Relaxed structures: Pm-3m TlCl(110) on I-42d CuGaS2(101)

3 cells of TlCl(110) on 2 of CuGaS2(101), with [1-10] along [010]; the film is strained by +3.0% and −1.2% in the plane and −0.5% along its normal. The learned potential PET-MAD placed the film on the substrate, for up to three pairs of terminations. DFT then relaxed up to 6 Å on each side of the interface, with the rest of the substrate held and the rest of the film rigid, and the same atoms of each slab alone.

The interface (21 Cl, 20 Cu, 20 Ga, 40 S and 21 Tl atoms), relaxed in r2SCAN+rVV10:
122
Lattice="5.3055 0 0 0 11.7306 0 0 0 56" pbc="T T F"
S 3.659 1.563 7.147
S 1.006 7.428 7.147
Cu 5.232 0.267 7.702
Cu 2.58 6.132 7.702
Cu 5.001 2.854 8.354
Cu 2.348 8.719 8.354
S 4.074 4.95 8.654
S 1.421 10.816 8.654
Ga 2.738 0.956 9.105
Ga 0.085 6.821 9.105
S 1.361 2.685 9.81
S 4.013 8.55 9.81
Ga 2.645 4.486 10.4
Ga 5.298 10.351 10.4
S 3.971 0.38 10.984
S 1.318 6.245 10.984
Cu 0.001 2.138 11.561
Cu 2.654 8.004 11.561
S 3.982 3.899 12.161
S 1.329 9.764 12.161
Cu 0 5.665 12.752
Cu 2.653 11.53 12.752
S 1.326 1.565 13.341
S 3.979 7.43 13.341
Ga 2.653 3.332 13.935
Ga 0 9.197 13.935
S 1.324 5.098 14.527
S 3.977 10.964 14.527
Ga 0 0.999 15.118
Ga 2.653 6.865 15.118
S 3.979 2.767 15.712
S 1.326 8.632 15.712
Cu 0 4.532 16.301
Cu 2.653 10.397 16.301
S 1.329 0.433 16.893
S 3.982 6.298 16.893
Cu 2.653 2.199 17.484
Cu 0 8.065 17.484
S 1.326 3.964 18.073
S 3.979 9.83 18.073
Ga 2.653 5.732 18.667
Ga 0 11.597 18.667
S 3.977 1.633 19.258
S 1.324 7.498 19.258
Ga 0 3.399 19.85
Ga 2.653 9.264 19.85
S 3.979 5.166 20.444
S 1.326 11.032 20.444
Cu 2.653 1.066 21.033
Cu 0 6.931 21.033
S 1.329 2.832 21.625
S 3.982 8.698 21.625
Cu 2.653 4.599 22.216
Cu 0 10.464 22.216
S 3.979 0.499 22.805
S 1.326 6.364 22.805
Ga 0 2.266 23.399
Ga 2.653 8.131 23.399
S 3.977 4.032 23.99
S 1.324 9.898 23.99
Ga 5.297 5.803 24.575
Ga 2.666 11.657 24.6
S 1.314 1.675 25.193
S 3.982 7.573 25.179
Cu 2.635 3.447 25.74
Cu 0.011 9.338 25.782
S 1.331 5.225 26.331
S 3.985 11.096 26.383
Cu 2.633 6.993 26.934
Cu 0.074 1.069 27.05
S 4.028 2.89 27.456
S 1.355 8.776 27.543
Ga 0.006 4.682 28.108
Ga 2.691 10.556 28.205
S 3.947 6.409 28.703
S 1.34 0.538 28.887
Ga 2.581 2.403 29.117
Ga 5.207 8.236 29.198
S 1.298 4.103 29.874
S 4.012 9.965 29.936
Cl 3.842 2.227 31.011
Cl 0.943 7.497 31.124
Tl 3.378 5.546 31.452
Tl 1.885 10.213 32.236
Tl 1.265 2.089 32.634
Cl 4.47 11.559 33.12
Cl 1.844 3.986 35.128
Cl 1.874 7.872 35.137
Tl 4.493 5.919 35.31
Tl 4.35 1.857 35.412
Tl 4.529 9.741 35.412
Cl 1.82 0.083 35.474
Cl 4.468 0.01 37.978
Tl 1.815 1.965 37.978
Cl 4.468 3.92 37.978
Tl 1.815 5.875 37.978
Cl 4.468 7.83 37.978
Tl 1.815 9.785 37.978
Cl 1.815 0.01 40.65
Tl 4.468 1.965 40.65
Cl 1.815 3.92 40.65
Tl 4.468 5.875 40.65
Cl 1.815 7.83 40.65
Tl 4.468 9.785 40.65
Cl 4.468 0.01 43.322
Tl 1.815 1.965 43.322
Cl 4.468 3.92 43.322
Tl 1.815 5.875 43.322
Cl 4.468 7.83 43.322
Tl 1.815 9.785 43.322
Tl 4.469 1.973 46.044
Tl 4.469 5.883 46.044
Tl 4.469 9.793 46.044
Cl 1.812 0.015 46.083
Cl 1.812 3.925 46.083
Cl 1.812 7.836 46.083
Cl 4.459 0.015 48.67
Tl 1.816 1.962 48.691
Cl 4.459 3.925 48.67
Tl 1.816 5.872 48.691
Cl 4.459 7.835 48.67
Tl 1.816 9.782 48.691

The strained slab of Pm-3m TlCl(110) alone (21 Cl and 21 Tl atoms), relaxed in r2SCAN+rVV10:
42
Lattice="5.3055 0 0 0 11.7306 0 0 0 30.24" pbc="T T F"
Tl 1.847 1.996 7.133
Tl 1.849 5.907 7.132
Tl 1.842 9.816 7.132
Cl 4.48 0.029 7.152
Cl 4.479 3.936 7.155
Cl 4.48 7.849 7.155
Cl 1.835 0.02 9.708
Tl 4.493 1.949 9.741
Cl 1.836 3.928 9.707
Tl 4.494 5.861 9.741
Cl 1.836 7.843 9.709
Tl 4.491 9.77 9.741
Cl 4.491 0.026 12.45
Tl 1.839 1.981 12.45
Cl 4.491 3.936 12.45
Tl 1.839 5.891 12.45
Cl 4.491 7.846 12.45
Tl 1.839 9.802 12.45
Cl 1.839 0.026 15.122
Tl 4.491 1.981 15.122
Cl 1.839 3.936 15.122
Tl 4.491 5.891 15.122
Cl 1.839 7.846 15.122
Tl 4.491 9.802 15.122
Cl 4.491 0.026 17.794
Tl 1.839 1.981 17.794
Cl 4.491 3.936 17.794
Tl 1.839 5.891 17.794
Cl 4.491 7.846 17.794
Tl 1.839 9.802 17.794
Tl 4.492 1.989 20.517
Tl 4.492 5.899 20.517
Tl 4.492 9.809 20.517
Cl 1.835 0.031 20.556
Cl 1.835 3.942 20.556
Cl 1.835 7.852 20.556
Cl 4.482 0.031 23.142
Cl 4.482 3.942 23.142
Cl 4.482 7.852 23.142
Tl 1.839 1.978 23.164
Tl 1.839 5.888 23.164
Tl 1.839 9.798 23.164

The interface (21 Cl, 20 Cu, 20 Ga, 40 S and 21 Tl atoms), relaxed in r2SCAN+rVV10:
122
Lattice="5.3055 0 0 0 11.7306 0 0 0 56" pbc="T T F"
S 3.98 5.031 7.394
S 1.327 10.896 7.394
S 1.266 2.735 8.381
S 3.919 8.601 8.381
Ga 2.272 0.771 8.519
Ga 4.925 6.636 8.519
Ga 2.645 4.394 9.073
Ga 5.298 10.259 9.073
S 4.054 0.371 9.802
S 1.401 6.236 9.802
Cu 0.099 2.175 10.262
Cu 2.752 8.04 10.262
S 3.967 3.873 10.903
S 1.314 9.738 10.903
Cu 5.272 5.646 11.484
Cu 2.62 11.511 11.484
S 1.327 1.569 12.096
S 3.98 7.435 12.096
Ga 2.653 3.332 12.685
Ga 0 9.197 12.685
S 1.324 5.098 13.277
S 3.977 10.964 13.277
Ga 0 0.999 13.868
Ga 2.653 6.865 13.868
S 3.979 2.767 14.462
S 1.326 8.632 14.462
Cu 0 4.532 15.051
Cu 2.653 10.397 15.051
S 1.329 0.433 15.643
S 3.982 6.298 15.643
Cu 2.653 2.199 16.234
Cu 0 8.065 16.234
S 1.326 3.964 16.824
S 3.979 9.83 16.824
Ga 2.653 5.732 17.417
Ga 0 11.597 17.417
S 3.977 1.633 18.009
S 1.324 7.498 18.009
Ga 0 3.399 18.6
Ga 2.653 9.264 18.6
S 3.979 5.166 19.194
S 1.326 11.032 19.194
Cu 2.653 1.066 19.783
Cu 0 6.931 19.783
S 1.329 2.832 20.375
S 3.982 8.698 20.375
Cu 2.653 4.599 20.966
Cu 0 10.464 20.966
S 3.979 0.499 21.555
S 1.326 6.364 21.555
Ga 0 2.266 22.149
Ga 2.653 8.131 22.149
S 3.977 4.032 22.741
S 1.324 9.898 22.741
Ga 0 5.798 23.332
Ga 2.653 11.664 23.332
S 1.326 1.701 23.926
S 3.979 7.566 23.926
Cu 2.653 3.466 24.515
Cu 0 9.331 24.515
S 1.331 5.23 25.114
S 3.989 11.096 25.11
Cu 0.011 1.126 25.708
Cu 2.648 6.999 25.705
S 4 2.908 26.26
S 1.321 8.778 26.271
Ga 0.015 4.648 26.904
Ga 2.661 10.511 26.883
S 1.39 0.586 27.441
S 4.012 6.445 27.449
Ga 2.75 2.341 28.082
Ga 0.049 8.212 28.093
S 1.347 4.065 28.703
S 3.972 9.984 28.714
Cu 2.353 6.055 28.826
Cu 5.067 0.225 28.855
S 3.819 1.703 29.932
S 1.161 7.575 29.891
Cu 2.426 9.391 30.18
Cu 0.357 2.829 30.273
Tl 4.412 8.057 32.144
Cl 1.528 10.321 32.076
Cl 1.349 2.495 32.309
Tl 3.899 4.327 32.276
Tl 4.091 0.294 32.54
Cl 1.433 6.164 32.754
Cl 4.03 2.333 34.982
Tl 1.425 0.353 35.138
Tl 1.361 4.282 35.125
Tl 1.526 8.13 35.086
Cl 4.112 10.111 35.065
Cl 4.087 6.225 35.155
Tl 4.088 0.36 37.753
Cl 1.435 2.315 37.753
Tl 4.088 4.27 37.753
Cl 1.435 6.225 37.753
Tl 4.088 8.181 37.753
Cl 1.435 10.136 37.753
Tl 1.435 0.36 40.425
Cl 4.088 2.315 40.425
Tl 1.435 4.27 40.425
Cl 4.088 6.225 40.425
Tl 1.435 8.181 40.425
Cl 4.088 10.136 40.425
Tl 4.088 0.36 43.097
Cl 1.435 2.315 43.097
Tl 4.088 4.27 43.097
Cl 1.435 6.225 43.097
Tl 4.088 8.181 43.097
Cl 1.435 10.136 43.097
Tl 1.436 0.368 45.82
Tl 1.436 4.278 45.82
Tl 1.436 8.188 45.82
Cl 4.085 2.321 45.859
Cl 4.085 6.231 45.859
Cl 4.085 10.141 45.859
Cl 1.426 2.32 48.445
Cl 1.426 6.231 48.445
Cl 1.426 10.141 48.445
Tl 4.088 0.357 48.467
Tl 4.088 4.267 48.467
Tl 4.088 8.177 48.467
